Relaxed structures: Fm-3m RbCl(100) on I4/mmm Li2CN2(101)

4 cells of RbCl(100) on 5 of Li2CN2(101), with [01-1] along [10-1]; the film is strained by +2.0% and −1.9% in the plane and +0.2% along its normal. The learned potential PET-MAD placed the film on the substrate, for up to three pairs of terminations. DFT then relaxed up to 6 Å on each side of the interface, with the rest of the substrate held and the rest of the film rigid, and the same atoms of each slab alone.

The interface (30 C, 24 Cl, 60 Li, 60 N and 24 Rb atoms), relaxed in r2SCAN+rVV10:
198
Lattice="0 9.4536 0 -9.088 4.7268 0 0 0 50.4" pbc="T T F"
Li -5.453 4.276 6.651
Li -1.818 4.276 6.651
Li -7.27 9.003 6.651
Li -3.635 9.003 6.651
Li 0 9.003 6.651
N -3.633 3.525 6.943
N -9.085 8.252 6.943
N -5.45 8.252 6.943
N -1.815 8.252 6.943
N -7.268 12.978 6.943
C -3.634 2.38 7.37
C -9.087 7.107 7.37
C -5.452 7.107 7.37
C -1.817 7.107 7.37
C -7.269 11.834 7.37
N 0 1.229 7.804
N -5.453 5.955 7.804
N -1.818 5.955 7.804
N -7.27 10.682 7.804
N -3.635 10.682 7.804
Li -7.269 5.126 8.205
Li -3.634 5.126 8.205
Li -9.087 9.853 8.205
Li -5.452 9.853 8.205
Li -1.817 9.853 8.205
Li -0.003 1.141 9.866
Li -5.455 5.868 9.866
Li -1.82 5.868 9.866
Li -7.273 10.595 9.866
Li -3.638 10.594 9.866
N -7.272 4.997 10.257
N -3.637 4.997 10.257
N -0.002 4.997 10.257
N -5.454 9.723 10.257
N -1.819 9.723 10.257
C -7.271 3.862 10.718
C -3.636 3.862 10.718
C -0.001 3.862 10.718
C -5.454 8.589 10.718
C -1.819 8.589 10.718
N -3.635 2.727 11.179
N 0 2.727 11.179
N -5.453 7.453 11.179
N -1.818 7.453 11.179
N -7.27 12.18 11.179
Li -1.818 1.848 11.544
Li -7.27 6.575 11.544
Li -3.635 6.575 11.544
Li 0 6.575 11.544
Li -5.453 11.302 11.544
Li -3.635 2.547 13.222
Li 0 2.547 13.222
Li -5.453 7.274 13.222
Li -1.818 7.274 13.222
Li -7.27 12.001 13.222
N -1.818 1.669 13.588
N -7.27 6.396 13.588
N -3.635 6.396 13.588
N 0 6.396 13.588
N -5.453 11.123 13.588
C -7.27 5.26 14.061
C -3.635 5.26 14.061
C 0 5.26 14.061
C -5.453 9.987 14.061
C -1.818 9.987 14.061
N -7.27 4.124 14.534
N -3.635 4.124 14.534
N 0 4.124 14.534
N -5.453 8.851 14.534
N -1.818 8.851 14.534
Li -5.453 3.246 14.9
Li -1.818 3.246 14.9
Li -7.27 7.973 14.9
Li -3.635 7.973 14.9
Li 0 7.973 14.9
Li -7.27 3.945 16.578
Li -3.635 3.945 16.578
Li 0 3.945 16.578
Li -5.453 8.672 16.578
Li -1.818 8.672 16.578
N -5.453 3.067 16.944
N -1.818 3.067 16.944
N -7.27 7.794 16.944
N -3.635 7.794 16.944
N 0 7.794 16.944
C -1.818 1.931 17.417
C -7.27 6.658 17.417
C -3.635 6.658 17.417
C 0 6.658 17.417
C -5.453 11.385 17.417
N -7.27 5.522 17.89
N -3.635 5.522 17.89
N 0 5.522 17.89
N -5.453 10.249 17.89
N -1.818 10.249 17.89
Li -5.453 4.644 18.256
Li -1.818 4.644 18.256
Li -7.27 9.371 18.256
Li -3.635 9.371 18.256
Li 0 9.371 18.256
Li -7.27 5.343 19.934
Li -3.635 5.343 19.934
Li 0 5.343 19.934
Li -5.453 10.07 19.934
Li -1.818 10.07 19.934
N -5.454 4.464 20.299
N -1.817 4.468 20.292
N -7.269 9.191 20.299
N -3.636 9.21 20.317
N -9.087 13.937 20.317
C -5.465 3.331 20.772
C -1.817 3.337 20.771
C -7.258 8.058 20.771
C -3.638 8.065 20.758
C -9.084 12.791 20.759
N -7.249 6.926 21.246
N -3.639 6.918 21.198
N -9.082 11.645 21.2
N -5.473 11.653 21.247
N -1.816 2.208 21.252
Li -5.455 6.037 21.601
Li -9.079 6.086 21.625
Li -1.817 6.055 21.565
Li -7.267 10.764 21.604
Li -3.642 10.814 21.625
Li -3.646 6.729 23.202
Li -9.076 11.458 23.207
Li -1.815 2.144 23.326
Li -7.213 6.819 23.308
Li -5.509 11.55 23.311
N -1.818 5.869 23.611
N -5.416 5.887 23.674
N -9.06 6.032 23.699
N -7.305 10.618 23.678
N -3.66 10.764 23.699
C -0.021 0.12 24.028
C -3.615 9.577 24.023
C -5.523 4.754 24.148
C -1.815 4.756 24.14
C -7.197 9.482 24.146
N -3.562 8.399 24.353
N -0.078 8.398 24.364
N -5.629 3.635 24.638
Li -1.822 7.574 24.562
N -7.089 8.362 24.631
N -1.811 3.657 24.682
Li -5.249 7.491 24.931
Li -7.473 12.219 24.942
Li -3.736 2.836 25.053
Li -8.976 7.56 25.05
Rb -1.798 9.366 27.128
Cl -4.17 6.971 27.303
Cl -8.513 11.699 27.309
Cl -4.002 2.265 27.409
Rb -6.343 4.661 27.377
Rb -1.798 4.704 27.428
Cl -8.685 6.991 27.407
Rb -6.339 9.388 27.368
Cl -1.797 9.318 30.54
Rb -4.052 2.238 30.635
Cl -6.331 4.611 30.643
Rb -8.63 6.965 30.634
Rb -4.078 6.986 30.606
Cl -6.351 9.337 30.639
Rb -8.603 11.713 30.608
Cl -1.797 4.629 30.666
Cl -4.066 2.245 33.897
Rb -6.338 4.608 33.897
Rb -1.794 4.608 33.897
Cl -8.611 6.972 33.897
Cl -4.066 6.972 33.897
Rb -6.338 9.335 33.897
Rb -1.794 9.335 33.897
Cl -8.611 11.698 33.897
Rb -4.066 2.245 37.181
Cl -6.338 4.608 37.181
Cl -1.794 4.608 37.181
Rb -8.611 6.972 37.181
Rb -4.066 6.972 37.181
Cl -6.338 9.335 37.181
Cl -1.794 9.335 37.181
Rb -8.611 11.698 37.181
Cl -4.063 2.252 40.478
Rb -6.331 4.616 40.467
Rb -1.787 4.616 40.467
Cl -8.607 6.979 40.478
Cl -4.063 6.979 40.478
Rb -6.331 9.342 40.467
Rb -1.787 9.342 40.467
Cl -8.607 11.706 40.478
Rb -4.07 2.249 43.724
Cl -6.344 4.614 43.726
Cl -1.8 4.614 43.726
Rb -8.614 6.976 43.724
Rb -4.07 6.976 43.724
Cl -6.344 9.34 43.726
Cl -1.8 9.34 43.726
Rb -8.614 11.703 43.724

The strained slab of Fm-3m RbCl(100) alone (24 Cl and 24 Rb atoms), relaxed in r2SCAN+rVV10:
48
Lattice="0 9.4536 0 -9.088 4.7268 0 0 0 30.24" pbc="T T F"
Cl -4.075 2.257 6.933
Rb -6.342 4.617 6.943
Rb -1.799 4.617 6.948
Cl -8.614 6.984 6.934
Cl -4.07 6.984 6.932
Rb -6.343 9.344 6.942
Rb -1.799 9.344 6.937
Cl -8.619 11.71 6.933
Rb -4.063 2.241 10.192
Cl -6.337 4.608 10.186
Cl -1.795 4.607 10.188
Rb -8.611 6.968 10.192
Rb -4.065 6.971 10.19
Cl -6.34 9.335 10.186
Cl -1.794 9.337 10.184
Rb -8.608 11.698 10.19
Cl -4.064 2.239 13.478
Rb -6.336 4.602 13.478
Rb -1.792 4.602 13.478
Cl -8.608 6.966 13.478
Cl -4.064 6.966 13.478
Rb -6.336 9.329 13.478
Rb -1.792 9.329 13.478
Cl -8.608 11.693 13.478
Rb -4.064 2.239 16.763
Cl -6.336 4.602 16.763
Cl -1.792 4.602 16.763
Rb -8.608 6.966 16.763
Rb -4.064 6.966 16.763
Cl -6.336 9.329 16.763
Cl -1.792 9.329 16.763
Rb -8.608 11.693 16.763
Rb -6.329 4.61 20.048
Rb -1.785 4.61 20.048
Rb -6.329 9.337 20.048
Rb -1.785 9.337 20.048
Cl -4.061 2.246 20.06
Cl -8.605 6.973 20.06
Cl -4.061 6.973 20.06
Cl -8.605 11.7 20.06
Rb -4.067 2.243 23.306
Cl -6.342 4.608 23.308
Cl -1.798 4.608 23.308
Rb -8.611 6.97 23.306
Rb -4.067 6.97 23.306
Cl -6.342 9.335 23.308
Cl -1.798 9.334 23.308
Rb -8.611 11.697 23.306
